Relaxed point defects in InSrLaO4 (Pmc21)

Each is one defect in a periodic cell, named by the atoms that it adds and removes. Nearby atoms may have rearranged, and its site needn't be the most stable one. Unless it was free, the lattice is the bulk crystal's, which may come from another functional.

O in place of one La atom (In12La11O49Sr12, charge -3), loosely relaxed in r2SCAN:
84
Lattice="0 6.0455 -10.0393 0 6.0455 10.0393 10.4834 6.0455 0" pbc="T T T"
La 1.757 7.966 -8.298
La 5.228 8.011 -8.231
O 6.974 9.697 -8.063
O 3.55 6.723 -7.081
O 10.456 12.768 -7.084
Sr 8.698 11.044 -6.835
O 1.77 8.56 -5.855
O 5.203 8.907 -5.552
O 8.663 8.988 -5.47
In 0.058 7.497 -5.056
In 3.466 7.491 -5.047
In 6.937 7.56 -5
O 8.713 12.148 -4.555
O 1.755 6.021 -4.479
O 5.284 6.091 -4.547
O 5.223 12.201 -4.53
La 4.984 10.119 -3.231
La 8.658 10.169 -3.229
La 1.763 4.018 -3.059
O 3.626 8.27 -3.1
O 6.912 8.475 -3.063
O 10.402 8.453 -3.054
O 10.386 14.324 -3.11
O 3.556 5.25 -1.998
O 7.045 5.275 -1.993
O 6.953 11.314 -1.996
O 10.441 11.315 -1.996
Sr 1.758 7.35 -1.926
Sr 5.254 7.075 -1.78
O 3.679 11.365 -1.839
Sr 5.277 13.167 -1.762
Sr 8.727 13.166 -1.784
Sr 8.669 7.163 -1.723
O 1.75 3.165 -0.496
O 5.242 9.142 -0.379
O 8.717 9.218 -0.379
O 8.759 15.19 -0.343
O 1.741 9.133 -0.213
In 7.017 4.537 0.01
In 0.026 4.568 0.02
In 3.481 4.556 0.018
In 6.979 10.592 0.018
In 0.014 10.57 0.128
In 3.483 10.557 0.075
O 1.758 5.979 0.437
O 5.234 5.95 0.537
O 1.765 11.931 0.535
O 8.739 12 0.535
O 8.645 5.958 0.635
O 5.307 11.989 0.578
La 1.753 7.9 1.818
La 5.256 7.996 1.787
La 8.757 8.028 1.848
La 8.72 14.044 1.786
O 0.035 3.681 1.972
O 3.484 3.664 1.964
O 3.526 9.661 2.038
O 6.995 9.702 1.982
O 10.469 15.713 2.069
O 6.965 6.834 3.036
O 10.46 12.849 3.024
O 6.996 12.876 3.017
O 3.506 6.781 3.055
Sr 5.242 4.988 3.218
Sr 5.278 11.033 3.213
Sr 8.746 11.049 3.219
Sr 1.762 10.992 3.279
Sr 1.742 4.824 3.501
O 8.797 8.899 4.452
O 1.767 8.917 4.627
O 5.313 8.971 4.577
In 7.054 7.57 5.043
In 3.601 7.651 4.997
In 10.363 13.718 4.989
O 1.625 6.399 5.473
O 8.714 12.246 5.489
O 1.254 4.984 5.864
La 5.366 10.147 6.818
La 9.16 10.208 6.756
O 3.561 8.413 6.977
O 7.09 8.476 6.964
Sr 1.725 6.643 7.951
O 10.242 11.434 8.316
O 5.28 9.2 9.625

O in place of one La atom (In12La11O49Sr12, charge -5), loosely relaxed in r2SCAN:
84
Lattice="0 6.0455 -10.0393 0 6.0455 10.0393 10.4834 6.0455 0" pbc="T T T"
La 1.768 8.016 -8.275
La 5.259 8.009 -8.235
O 6.983 9.71 -8.04
O 3.575 6.749 -7.087
O 10.472 12.79 -7.08
Sr 8.729 11.029 -6.815
O 1.807 8.563 -5.807
O 5.178 8.937 -5.546
O 8.64 8.985 -5.466
In 0.046 7.527 -5.057
In 3.471 7.481 -5.019
In 6.898 7.639 -4.991
O 1.754 6.057 -4.488
O 5.208 6.117 -4.545
O 8.727 12.091 -4.545
O 5.306 12.191 -4.536
La 8.684 10.093 -3.287
La 1.786 4.023 -3.194
La 5.01 10.157 -3.223
O 3.599 8.325 -3.085
O 10.454 8.358 -3.081
O 10.397 14.268 -3.095
O 6.848 8.55 -3.015
O 3.545 5.28 -2.004
O 6.986 11.324 -1.99
O 10.46 11.268 -2.013
O 6.991 5.28 -1.933
Sr 1.762 7.314 -1.916
Sr 5.24 7.103 -1.766
Sr 8.656 7.111 -1.757
O 3.693 11.398 -1.818
Sr 8.742 13.141 -1.777
Sr 5.328 13.189 -1.75
O 1.773 3.137 -0.484
O 5.245 9.161 -0.378
O 8.728 9.197 -0.402
O 8.767 15.174 -0.308
O 1.77 9.129 -0.221
In 7.03 4.531 0.035
In 0.043 4.56 0.013
In 3.475 4.565 0.004
In 7.016 10.592 0.013
In 0.041 10.568 0.074
In 3.489 10.566 0.073
O 1.754 5.987 0.419
O 5.223 5.954 0.537
O 8.777 12.001 0.545
O 8.677 5.945 0.595
O 1.788 11.954 0.554
O 5.351 12.001 0.578
La 5.263 8.004 1.785
La 8.749 8.009 1.833
La 1.771 7.912 1.852
La 8.754 14.045 1.862
O 0.037 3.66 1.956
O 3.499 3.669 1.954
O 0.014 9.706 2.031
O 3.549 9.696 2.021
O 7.011 9.703 1.974
O 3.548 6.826 3.013
O 6.958 6.784 2.989
O 6.995 12.882 3.024
O 0.017 6.885 3.056
Sr 5.234 5 3.209
Sr 1.784 11.029 3.244
Sr 5.294 11.038 3.222
Sr 8.802 11.014 3.3
Sr 1.79 4.852 3.703
O 8.695 8.731 4.376
O 5.332 8.954 4.558
O 1.925 9.093 4.636
In 7.035 7.504 5.042
In 3.587 7.679 5.036
O 10.404 10.916 5.058
In 10.46 13.202 5.188
O 2.031 6.427 5.613
O 8.403 12.382 5.708
La 9.139 10.168 6.692
La 5.387 10.158 6.807
O 7.075 8.44 6.969
O 3.661 8.515 7.055
Sr 1.802 6.811 8.062
O 10.357 11.432 8.235
O 5.291 9.196 9.656

O in place of one La atom (In12La11O49Sr12, charge -2, atomic moments summing to 0.9 μB), loosely relaxed in r2SCAN:
84
Lattice="0 6.0455 -10.0393 0 6.0455 10.0393 10.4834 6.0455 0" pbc="T T T"
La 1.758 7.958 -8.288
La 5.238 8.016 -8.242
O 6.989 9.698 -8.069
O 3.52 6.753 -7.065
O 10.475 12.801 -7.065
Sr 8.718 11.046 -6.834
O 1.765 8.685 -5.769
O 5.205 8.915 -5.55
O 8.669 8.983 -5.468
In 0.056 7.531 -5.042
In 3.46 7.524 -5.039
In 6.926 7.562 -4.995
O 1.753 6.041 -4.503
O 5.279 6.097 -4.545
O 8.71 12.146 -4.547
O 5.226 12.22 -4.527
La 4.958 10.133 -3.227
La 8.65 10.157 -3.229
La 1.746 4.054 -3.106
O 3.615 8.284 -3.09
O 10.439 8.431 -3.065
O 6.915 8.475 -3.062
O 10.379 14.329 -3.095
O 3.536 5.252 -2.002
O 6.945 11.304 -2
O 10.456 11.307 -1.998
Sr 1.753 7.356 -1.923
Sr 5.261 7.084 -1.779
Sr 8.692 7.137 -1.766
O 3.637 11.398 -1.846
Sr 8.726 13.14 -1.783
Sr 5.292 13.171 -1.769
O 1.752 3.115 -0.494
O 5.225 9.152 -0.386
O 8.714 9.205 -0.406
O 8.768 15.199 -0.381
O 1.751 9.135 -0.216
In 7.02 4.541 0.01
In 0.016 4.552 0.007
In 3.485 4.551 0.008
In 6.974 10.585 0.013
In 0.028 10.559 0.073
In 3.478 10.561 0.063
O 1.753 5.935 0.494
O 5.236 5.953 0.537
O 1.755 11.942 0.549
O 8.74 11.994 0.534
O 8.684 5.949 0.584
O 5.308 11.994 0.58
La 1.742 7.925 1.815
La 5.256 7.999 1.773
La 8.744 8.016 1.805
La 8.736 14.046 1.772
O 0.022 3.665 1.958
O 3.482 3.667 1.958
O 3.521 9.666 2.04
O 6.991 9.693 1.972
O 10.471 15.719 2.043
O 6.973 6.835 3.024
O 7.003 12.888 3.016
O 3.483 6.771 3.091
O 10.476 12.83 3.051
Sr 5.252 4.988 3.231
Sr 5.272 11.048 3.207
Sr 8.729 11.04 3.228
Sr 1.739 4.862 3.32
Sr 1.754 10.979 3.279
O 8.789 8.91 4.473
O 1.767 8.831 4.626
O 5.327 8.98 4.568
In 7.07 7.563 5.041
In 3.658 7.682 4.999
In 10.337 13.711 4.991
O 8.724 12.235 5.503
O 1.599 6.197 5.587
O 1.266 4.885 5.954
La 9.057 10.149 6.774
La 5.362 10.154 6.812
O 3.545 8.422 6.976
O 7.077 8.469 6.969
O 7.047 11.308 8.041
Sr 1.757 6.849 8.16
O 10.344 11.412 8.213
O 5.278 9.206 9.622

O in place of one La atom (In12La11O49Sr12, charge -4, atomic moments summing to 0.9 μB), loosely relaxed in r2SCAN:
84
Lattice="0 6.0455 -10.0393 0 6.0455 10.0393 10.4834 6.0455 0" pbc="T T T"
La 1.783 8.023 -8.287
La 5.252 8.027 -8.241
O 7.017 9.712 -8.017
O 0.025 6.714 -7.071
O 3.552 6.797 -7.082
Sr 8.761 10.98 -6.794
O 1.747 8.657 -5.743
O 5.222 8.939 -5.529
O 8.758 8.757 -5.44
In 0.052 7.468 -5.034
In 3.424 7.549 -5.019
In 6.858 7.523 -5.017
O 5.036 6.156 -4.552
O 1.739 6.067 -4.473
O 8.724 12.038 -4.539
O 5.32 12.189 -4.526
La 5.045 10.147 -3.218
La 8.723 10.06 -3.229
La 1.827 4.062 -3.088
O 3.621 8.354 -3.066
O 6.966 8.386 -3.064
O 10.371 14.284 -3.09
O 0 2.357 -3.037
O 3.593 5.278 -1.993
O 6.996 11.27 -1.997
O 10.462 11.276 -2
O 7.054 5.288 -1.89
Sr 1.769 7.359 -1.932
O 3.721 11.402 -1.845
Sr 8.743 13.095 -1.772
Sr 5.328 13.215 -1.758
Sr 5.261 7.1 -1.744
Sr 8.739 7.115 -1.662
O 1.793 3.156 -0.485
O 5.277 9.159 -0.378
O 8.755 9.192 -0.383
O 8.783 15.173 -0.344
O 1.805 9.163 -0.247
In 0.06 4.562 0.026
In 3.507 4.576 0.025
In 7.018 10.58 0.026
In 7.039 4.539 0.071
In 0.075 10.578 0.101
In 3.529 10.598 0.07
O 1.774 5.995 0.373
O 1.813 11.972 0.541
O 8.774 11.979 0.534
O 8.719 5.942 0.634
O 5.247 5.96 0.563
O 5.359 12.004 0.573
La 1.819 7.918 1.767
La 5.288 8.015 1.813
La 8.79 14.026 1.802
La 8.785 7.998 1.877
O 0.059 3.681 1.981
O 3.469 3.708 1.993
O 0.045 9.692 2.042
O 3.584 9.717 2.027
O 7.028 9.695 1.988
O 0.089 6.864 2.937
O 3.54 6.819 3.016
O 7.005 6.78 3.014
O 7.003 12.935 2.961
Sr 5.237 5.004 3.224
Sr 1.819 11.026 3.25
Sr 8.761 11.029 3.256
Sr 5.341 11.059 3.252
Sr 1.682 4.906 3.643
O 8.809 8.74 4.401
O 5.33 8.922 4.528
O 1.828 9.042 4.644
In 7.068 7.513 5.042
In 0.199 7.61 5.002
In 3.623 7.626 5.039
O 9.889 11.676 5.326
O 7.526 11.495 5.359
O 1.999 6.376 5.544
La 5.466 10.22 6.731
La 9.038 10.112 6.819
O 7.092 8.426 6.973
O 3.676 8.527 7
Sr 1.79 6.756 7.991
O 10.357 11.393 8.254
O 5.299 9.202 9.69

O in place of one In atom (In11La12O49Sr12, charge +1, atomic moments summing to 1.7 μB), loosely relaxed in r2SCAN:
84
Lattice="0 6.0455 -10.0393 0 6.0455 10.0393 10.4834 6.0455 0" pbc="T T T"
La 5.259 8.022 -8.261
La 1.771 8.002 -8.246
O 6.984 9.737 -8.064
O 0.023 6.77 -6.986
O 3.491 6.815 -6.976
Sr 8.748 11.054 -6.852
Sr 5.264 11.025 -6.755
O 8.731 8.927 -5.501
O 1.763 8.909 -5.438
O 5.249 8.948 -5.382
In 0.014 7.516 -4.992
In 3.502 7.527 -4.973
In 6.965 7.506 -4.994
O 5.234 6.133 -4.479
O 5.261 12.176 -4.461
O 8.75 12.156 -4.496
O 1.685 6.068 -4.415
La 8.654 10.094 -3.417
La 1.73 10.063 -3.271
La 1.796 4.016 -3.237
La 5.204 10.118 -3.201
O 10.458 8.462 -3.053
O 3.473 8.391 -3.014
O 7.023 8.413 -3.025
O 10.466 14.398 -3.021
O 3.529 5.246 -2.041
O 3.464 11.284 -2.04
O 6.984 11.274 -2.018
Sr 8.764 7.03 -1.871
Sr 5.251 7.105 -1.797
Sr 5.206 13.165 -1.805
Sr 1.784 7.077 -1.712
O 10.343 11.139 -1.72
Sr 8.663 13.175 -1.708
O 9.067 9.514 -0.716
O 2.112 3.054 -0.586
O 10.126 10.366 -0.555
O 1.716 9.217 -0.464
O 5.235 9.239 -0.46
O 8.754 15.304 -0.433
In 3.653 4.65 0.047
In 7.053 4.569 -0.003
In 3.402 10.583 0.004
In 10.481 16.651 0.002
In 6.743 10.803 0.06
O 5.406 5.984 0.478
O 8.776 6.064 0.47
O 2.254 6.212 0.522
O 1.699 12.018 0.472
O 5.023 12.054 0.493
O 8.196 12.297 0.534
La 1.787 8.031 1.789
La 5.244 7.984 1.753
La 8.712 14.113 1.823
La 8.806 8.022 1.891
O 7.028 9.688 1.857
O 0.048 3.477 2.028
O 3.542 3.657 1.97
O 0.012 9.739 1.966
O 3.513 9.71 1.974
O 0.014 6.811 2.975
O 7.002 6.841 3.04
Sr 1.758 4.979 3.149
O 3.556 6.819 3.054
Sr 8.762 11.058 3.122
O 6.937 12.858 3.055
Sr 1.749 11.022 3.26
Sr 5.228 11.022 3.266
O 8.737 8.927 4.548
O 1.76 8.932 4.63
O 5.258 8.951 4.628
In 0.015 7.512 5.01
In 3.516 7.515 5.036
In 6.979 7.538 5.052
O 1.733 6.119 5.524
O 8.754 12.186 5.511
La 8.746 10.09 6.735
La 5.275 10.14 6.819
O 3.487 8.408 6.992
O 7.007 8.408 7.01
O 7.034 11.312 7.988
O 10.461 11.277 7.977
Sr 1.728 6.997 8.171
O 5.287 9.226 9.581

O in place of one In atom (In11La12O49Sr12, charge -1), loosely relaxed in r2SCAN:
84
Lattice="0 6.0455 -10.0393 0 6.0455 10.0393 10.4834 6.0455 0" pbc="T T T"
La 1.836 7.907 -8.143
O 6.995 9.72 -8.076
O 0.018 6.852 -7.054
O 3.552 6.814 -7.008
Sr 5.296 11.038 -6.781
Sr 8.751 11.072 -6.831
O 1.738 8.954 -5.562
O 8.761 8.961 -5.455
O 5.218 8.967 -5.418
In 3.515 7.543 -4.988
In 6.988 7.557 -4.998
In 10.474 13.574 -5.013
O 1.783 6.159 -4.585
O 8.703 12.213 -4.585
O 5.221 6.135 -4.454
O 5.264 12.189 -4.49
La 1.733 10.107 -3.293
La 1.714 4.155 -3.233
La 5.228 10.132 -3.223
La 8.745 10.174 -3.214
O 0.004 8.439 -3.079
O 6.964 8.422 -3.079
O 0.003 2.379 -3.038
O 3.446 8.421 -3.041
O 10.482 11.365 -2.279
O 3.443 11.322 -2.052
O 3.494 5.251 -1.971
O 6.958 11.3 -2.04
Sr 5.253 7.133 -1.798
Sr 8.705 7.093 -1.831
Sr 5.257 13.139 -1.819
Sr 1.717 7.077 -1.707
Sr 8.748 13.109 -1.73
O 5.113 9.23 -0.461
O 8.187 8.91 -0.363
O 1.707 9.233 -0.436
O 8.771 15.261 -0.445
O 1.763 3.159 -0.272
In 7.059 4.546 -0.015
In 0.003 10.594 -0.013
In 3.439 10.602 -0.006
In 6.885 10.608 0.014
In 3.665 4.694 0.088
O 0.335 3.328 0.164
O 8.78 5.937 0.5
O 5.422 5.983 0.489
O 1.736 12.027 0.498
O 5.092 12.026 0.458
O 2.292 6.255 0.572
O 8.2 12.274 0.551
O 0.211 3.713 1.613
La 5.232 8.026 1.735
La 8.702 8.019 1.656
La 5.304 14.015 1.727
La 1.791 8.071 1.808
La 8.733 14.09 1.79
O 3.569 3.651 1.951
O 3.503 9.746 1.998
O 6.914 9.74 2.025
O 0.009 9.753 1.971
O 0.022 6.799 2.977
O 6.991 6.863 2.982
Sr 1.828 5.05 3.126
O 3.576 6.84 3.082
Sr 8.714 11.085 3.106
O 6.948 12.875 3.074
Sr 1.746 11.006 3.25
Sr 5.229 11.027 3.302
O 8.79 8.998 4.509
O 1.746 8.947 4.599
O 5.24 8.965 4.67
In 0 7.54 5.018
In 7.002 7.576 5.008
In 3.504 7.55 5.08
O 1.747 6.127 5.488
O 8.745 12.172 5.463
La 8.751 10.127 6.744
La 5.229 10.12 6.854
O 3.46 8.414 7.05
O 7.033 8.433 6.981
O 0.01 5.266 7.992
O 7.009 11.303 7.997
Sr 1.718 7.074 8.219
O 5.264 9.228 9.569

O in place of one In atom (In11La12O49Sr12, charge -3), loosely relaxed in r2SCAN:
84
Lattice="0 6.0455 -10.0393 0 6.0455 10.0393 10.4834 6.0455 0" pbc="T T T"
La 1.802 8.056 -8.317
O 6.994 9.724 -8.067
O 0.003 6.819 -7.034
O 3.531 6.858 -7.034
Sr 8.755 11.079 -6.887
Sr 5.303 11.068 -6.772
O 1.744 9.002 -5.485
O 8.769 8.983 -5.479
O 5.224 9.01 -5.374
In 0.004 7.559 -5.045
In 3.505 7.587 -5.026
In 6.973 7.587 -5.017
O 1.795 6.163 -4.608
O 8.693 12.212 -4.607
O 5.237 6.166 -4.472
O 5.254 12.212 -4.475
La 1.745 4.16 -3.307
La 1.734 10.127 -3.281
La 8.745 10.206 -3.308
La 5.225 10.154 -3.197
O 0.004 8.424 -3.085
O 7.004 8.459 -3.105
O 0.005 2.41 -3.043
O 3.456 8.422 -3.049
O 0.003 5.299 -2.316
O 3.423 11.353 -2.064
O 3.517 5.249 -2.024
O 6.972 11.295 -2.026
Sr 8.729 7.129 -1.789
Sr 5.309 7.162 -1.782
Sr 5.181 13.207 -1.779
Sr 1.741 7.045 -1.736
Sr 8.747 13.092 -1.735
O 1.695 9.191 -0.463
O 4.998 9.273 -0.518
O 8.799 15.24 -0.466
O 7.677 8.603 -0.253
O 2.828 2.546 -0.246
In 3.653 4.547 0.03
In 7.097 4.587 -0.008
In 0.004 10.576 -0.008
In 3.395 10.632 -0.007
In 6.838 10.597 0.03
O 8.805 5.892 0.525
O 5.383 5.965 0.458
O 2.261 6.174 0.54
O 1.686 11.935 0.526
O 5.107 12.008 0.458
O 8.228 12.223 0.536
O 0.011 3.192 0.614
La 5.281 8.036 1.649
La 5.213 14.078 1.646
La 8.689 8.059 1.717
La 1.798 8.03 1.774
La 8.697 14.074 1.772
O 0.001 3.674 2.017
O 0.004 9.695 1.964
O 3.5 9.724 1.973
O 3.615 3.761 2.072
O 6.88 9.809 2.071
O 0.005 6.82 2.971
O 3.591 6.879 3.045
O 6.963 6.859 3.005
O 6.903 12.926 3.049
Sr 1.811 5.054 3.139
Sr 1.737 11.076 3.15
Sr 8.681 11.101 3.146
Sr 5.189 11.07 3.267
O 1.724 8.984 4.562
O 8.751 9.005 4.558
O 5.265 9.011 4.663
In 0.004 7.558 5.006
In 3.516 7.585 5.019
In 6.986 7.592 5.012
O 1.743 6.153 5.462
O 8.748 12.2 5.464
La 8.757 10.129 6.763
La 5.267 10.154 6.844
O 3.486 8.459 6.933
O 7.034 8.423 6.99
O 0.006 5.266 7.99
O 7.067 11.355 7.976
Sr 1.762 7.13 8.255
O 5.495 9.274 9.519

O in place of one In atom (In11La12O49Sr12, charge -5), loosely relaxed in r2SCAN:
84
Lattice="0 6.0455 -10.0393 0 6.0455 10.0393 10.4834 6.0455 0" pbc="T T T"
La 1.76 8.082 -8.34
O 7.077 9.629 -8.077
O 0.003 6.768 -7.02
O 3.496 6.823 -7.047
Sr 5.321 10.969 -6.836
Sr 8.758 11.006 -6.848
O 5.248 8.899 -5.465
O 1.777 8.917 -5.388
O 8.752 8.917 -5.379
In 0.004 7.486 -5.022
In 3.485 7.487 -5.017
In 6.985 7.486 -4.992
O 1.781 6.085 -4.575
O 5.199 6.061 -4.555
O 5.294 12.107 -4.554
O 8.709 12.132 -4.571
La 5.224 10.068 -3.276
La 1.748 4.057 -3.204
La 1.758 10.056 -3.169
La 8.748 10.099 -3.197
O 6.903 8.331 -3.06
O 0.005 8.382 -3.074
O 0.006 2.297 -2.995
O 3.486 8.35 -3.044
O 0.006 5.201 -2.31
O 3.552 5.15 -2.09
O 6.948 5.254 -2.064
O 6.938 11.195 -2.09
O 3.544 11.301 -2.063
Sr 8.675 7.065 -1.808
Sr 1.648 7.006 -1.654
Sr 5.138 7.05 -1.705
Sr 5.354 13.096 -1.703
Sr 8.844 13.053 -1.655
O 1.744 9.355 -0.628
O 8.747 15.404 -0.631
O 2.191 2.978 -0.423
O 8.303 9.026 -0.43
O 5.137 9.184 -0.442
In 3.682 4.522 0.002
In 7.096 4.516 -0.004
In 0.004 10.601 -0.011
In 3.396 10.558 -0.005
In 6.808 10.568 0.001
O 0.001 7.152 0.229
O 3.032 6.59 0.3
O 7.45 12.645 0.294
O 8.821 5.974 0.488
O 1.672 12.018 0.491
O 5.581 5.877 0.551
O 4.913 11.917 0.554
La 1.676 7.887 1.64
La 8.814 13.934 1.639
La 5.143 7.893 1.716
La 8.733 8.082 1.694
La 5.352 13.94 1.709
O 0.003 9.728 1.948
O 3.579 3.688 2.001
O 3.414 9.626 1.962
O 6.917 9.735 2
O 0.003 3.536 2.155
O 6.999 6.824 2.992
O 0.004 6.703 3.111
O 3.511 6.718 3.094
O 6.981 12.764 3.094
Sr 1.734 11.006 3.187
Sr 5.171 10.97 3.202
Sr 1.758 4.911 3.318
Sr 8.736 10.958 3.322
O 5.244 8.899 4.573
O 1.739 8.916 4.656
O 8.717 8.918 4.652
In 3.507 7.485 5.046
In 7.008 7.489 5.022
In 0.004 7.507 5.07
O 1.763 6.079 5.562
O 8.728 12.127 5.565
La 5.262 10.07 6.762
La 8.736 10.055 6.87
O 3.587 8.33 6.978
O 7.005 8.351 6.995
O 0.005 5.281 7.98
Sr 1.817 7.067 8.233
O 5.355 9.188 9.596

O in place of one In atom (In11La12O49Sr12, charge -2, atomic moments summing to 0.9 μB), loosely relaxed in r2SCAN:
84
Lattice="0 6.0455 -10.0393 0 6.0455 10.0393 10.4834 6.0455 0" pbc="T T T"
La 1.724 8.012 -8.182
O 6.976 9.726 -8.07
O 0.013 6.792 -7.006
O 3.515 6.842 -7.016
Sr 8.735 11.085 -6.833
O 1.766 8.954 -5.483
O 8.744 8.971 -5.453
O 5.208 8.981 -5.437
In 3.504 7.548 -4.993
In 6.985 7.57 -5.001
In 10.465 13.576 -5.007
O 1.797 6.152 -4.56
O 8.685 12.204 -4.557
O 5.228 6.146 -4.479
O 5.248 12.197 -4.504
La 1.744 10.091 -3.295
La 1.713 4.14 -3.233
La 5.223 10.146 -3.244
La 8.752 10.168 -3.207
O 0.004 2.374 -3.061
O 0.006 8.428 -3.065
O 6.958 8.429 -3.082
O 3.472 8.417 -3.031
O 0.002 5.329 -2.293
O 3.46 11.313 -2.054
O 3.524 5.275 -1.999
O 7.001 5.275 -2.033
O 6.942 11.309 -2.047
Sr 5.266 7.15 -1.781
Sr 8.727 7.099 -1.826
Sr 5.24 13.155 -1.792
Sr 1.73 7.074 -1.721
Sr 8.74 13.113 -1.741
O 2.071 3.026 -0.502
O 8.768 15.273 -0.459
O 8.19 8.947 -0.409
O 1.707 9.232 -0.439
O 5.112 9.243 -0.443
O 0.669 2.984 -0.25
In 7.065 4.559 -0.002
In 0.006 10.608 0.009
In 3.436 10.614 0.005
In 6.893 10.621 0.021
In 3.681 4.725 0.072
O 8.786 5.938 0.492
O 5.421 5.995 0.502
O 1.731 12.011 0.504
O 5.088 12.031 0.481
O 8.188 12.289 0.527
O 2.274 6.241 0.551
La 8.744 8.087 1.643
La 5.246 14.04 1.736
La 5.259 8.042 1.755
La 1.787 8.067 1.804
La 8.707 14.091 1.791
O 3.522 3.689 1.941
O 0 9.737 1.977
O 3.5 9.741 2.002
O 6.918 9.76 2.032
O 0.029 3.577 2.127
O 0.002 6.83 2.98
O 6.992 6.873 2.995
O 3.563 6.856 3.065
O 6.929 12.903 3.065
Sr 1.763 5.034 3.154
Sr 5.27 5.01 3.249
Sr 1.748 11.039 3.234
Sr 8.726 11.056 3.17
Sr 5.222 11.051 3.279
O 1.745 8.953 4.591
O 5.243 8.978 4.642
O 8.736 8.985 4.61
In 6.996 7.574 5.022
In 10.474 13.607 5.009
In 3.499 7.562 5.058
O 1.735 6.133 5.497
O 8.742 12.187 5.492
La 5.238 10.136 6.826
La 8.736 10.12 6.776
O 3.482 8.415 7.014
O 6.997 8.427 7.007
O 0.004 5.242 7.992
Sr 1.72 7.025 8.179
O 5.269 9.253 9.582

O in place of one In atom (In11La12O49Sr12, charge -4, atomic moments summing to 0.8 μB), loosely relaxed in r2SCAN:
84
Lattice="0 6.0455 -10.0393 0 6.0455 10.0393 10.4834 6.0455 0" pbc="T T T"
La 1.745 8.069 -8.343
O 7.034 9.665 -8.068
O 0.004 6.766 -7.02
O 3.496 6.811 -7.042
Sr 5.295 10.985 -6.817
Sr 8.755 11.028 -6.832
O 1.777 8.931 -5.41
O 5.239 8.914 -5.45
O 8.756 8.914 -5.411
In 0.005 7.499 -5.028
In 3.486 7.5 -5.018
In 6.988 7.497 -4.988
O 1.783 6.095 -4.558
O 8.709 12.141 -4.559
O 5.212 6.079 -4.526
O 5.283 12.124 -4.529
La 5.228 10.078 -3.27
La 1.737 4.058 -3.192
La 1.749 10.057 -3.211
La 8.756 10.103 -3.196
O 6.933 8.347 -3.064
O 0.005 8.386 -3.078
O 0.005 2.304 -3.017
O 3.487 8.359 -3.042
O 0.005 5.215 -2.265
O 3.558 5.174 -2.073
O 6.935 11.216 -2.076
O 3.515 11.287 -2.062
Sr 5.201 7.058 -1.755
Sr 8.701 7.052 -1.818
Sr 5.295 13.102 -1.752
Sr 1.706 7.012 -1.696
Sr 8.785 13.054 -1.698
O 1.751 9.3 -0.561
O 8.747 15.34 -0.558
O 2.195 2.918 -0.43
O 8.297 8.968 -0.43
O 5.13 9.17 -0.44
In 3.64 4.483 0.001
In 7.069 4.535 0.001
In 6.849 10.532 -0.001
In 0.005 10.589 0
In 3.422 10.577 -0.001
O 0.001 7.347 0.088
O 7.793 12.394 0.446
O 5.486 5.908 0.507
O 8.802 5.947 0.491
O 2.663 6.326 0.458
O 1.688 11.992 0.491
O 4.995 11.954 0.507
La 5.211 7.921 1.738
La 1.738 7.962 1.723
La 8.748 8.074 1.694
La 5.284 13.964 1.736
La 8.748 14.005 1.721
O 3.588 3.642 2.012
O 0.004 9.724 1.963
O 3.459 9.663 1.973
O 6.906 9.694 2.012
O 0.005 3.538 2.113
O 0.003 6.74 3.026
O 6.996 6.813 2.995
O 3.542 6.768 3.094
O 6.952 12.811 3.095
Sr 1.763 4.932 3.23
Sr 1.737 11.028 3.208
Sr 5.197 10.987 3.224
Sr 8.731 10.975 3.238
O 1.739 8.915 4.629
O 5.255 8.915 4.589
O 8.717 8.929 4.63
In 0.006 7.506 5.042
In 7.008 7.5 5.022
In 3.506 7.498 5.051
O 1.746 6.079 5.518
O 8.748 12.125 5.521
La 5.265 10.077 6.772
La 8.744 10.057 6.829
O 3.562 8.347 6.976
O 7.006 8.36 6.997
O 0.004 5.245 7.99
O 6.981 11.287 7.981
Sr 1.794 7.05 8.22
O 5.364 9.172 9.598

Sr in place of one O atom (In12La12O47Sr13, charge +2), loosely relaxed in r2SCAN:
84
Lattice="0 6.0455 -10.0393 0 6.0455 10.0393 10.4834 6.0455 0" pbc="T T T"
La 5.246 8.06 -8.328
O 7.001 9.758 -8.052
O 0.017 6.904 -7.03
O 3.479 6.908 -7.044
Sr 1.748 5.181 -6.756
Sr 5.289 11.035 -6.767
Sr 8.729 11.08 -6.812
O 8.727 8.959 -5.497
O 1.733 8.954 -5.354
O 5.234 8.981 -5.414
In 3.508 7.601 -5.033
In 6.981 7.578 -5.034
In 10.442 13.642 -5.018
O 1.741 6.163 -4.457
O 5.22 6.159 -4.507
O 5.185 12.206 -4.514
O 8.728 12.218 -4.534
La 1.665 4.104 -3.276
La 8.686 10.174 -3.32
La 1.75 10.128 -3.213
La 5.205 10.087 -3.24
O 6.985 8.444 -3.077
O 10.442 8.481 -3.105
O 10.454 14.496 -3.053
O 3.492 8.391 -3.035
O 7.021 5.295 -2.063
Sr 1.682 7.141 -1.993
O 3.454 11.269 -2.011
O 7.005 11.269 -2.039
O 10.438 11.398 -1.984
Sr 5.336 13.023 -1.907
O 3.448 5.066 -1.777
Sr 5.296 7.111 -1.785
Sr 8.721 7.118 -1.814
Sr 8.686 13.219 -1.776
In 3.542 2.991 -0.765
O 1.303 3.205 -0.541
O 8.51 9.131 -0.427
O 5.17 9.212 -0.422
O 8.84 15.26 -0.378
O 1.768 8.984 -0.302
In 10.108 10.46 -0.092
In 7.092 4.62 0.013
In 0.003 10.585 0.034
In 3.474 10.626 0.036
In 6.876 10.601 0.015
O 8.795 5.991 0.501
O 5.486 6.159 0.536
O 1.688 11.932 0.496
O 5.253 11.985 0.505
O 8.677 11.999 0.491
Sr 3.248 5.571 0.61
La 1.737 2.025 1.689
La 8.726 8.007 1.8
La 5.294 8.14 1.836
La 8.703 14.104 1.772
O 0.009 3.765 1.926
O 3.436 3.752 2.008
O 3.493 9.826 2.044
O 6.99 9.753 2.003
La 1.697 8.333 2.06
O 10.449 15.858 2.066
O 3.401 6.761 2.846
O 0.045 6.837 2.956
O 6.996 6.869 3.029
O 6.965 12.921 2.992
Sr 5.231 11.127 3.229
Sr 8.71 11.083 3.178
Sr 1.657 4.931 3.436
O 1.766 8.96 4.538
O 8.752 8.993 4.542
O 5.175 8.935 4.555
In 3.494 7.538 5.016
In 6.998 7.586 5.003
In 10.429 13.611 5.004
O 8.747 12.213 5.475
O 1.745 6.197 5.566
La 5.292 10.18 6.735
La 8.747 10.17 6.735
O 6.992 8.477 6.905
O 3.473 8.491 7.029
O 10.47 11.259 8.018
Sr 1.619 7.008 8.172
O 5.74 9.08 9.493
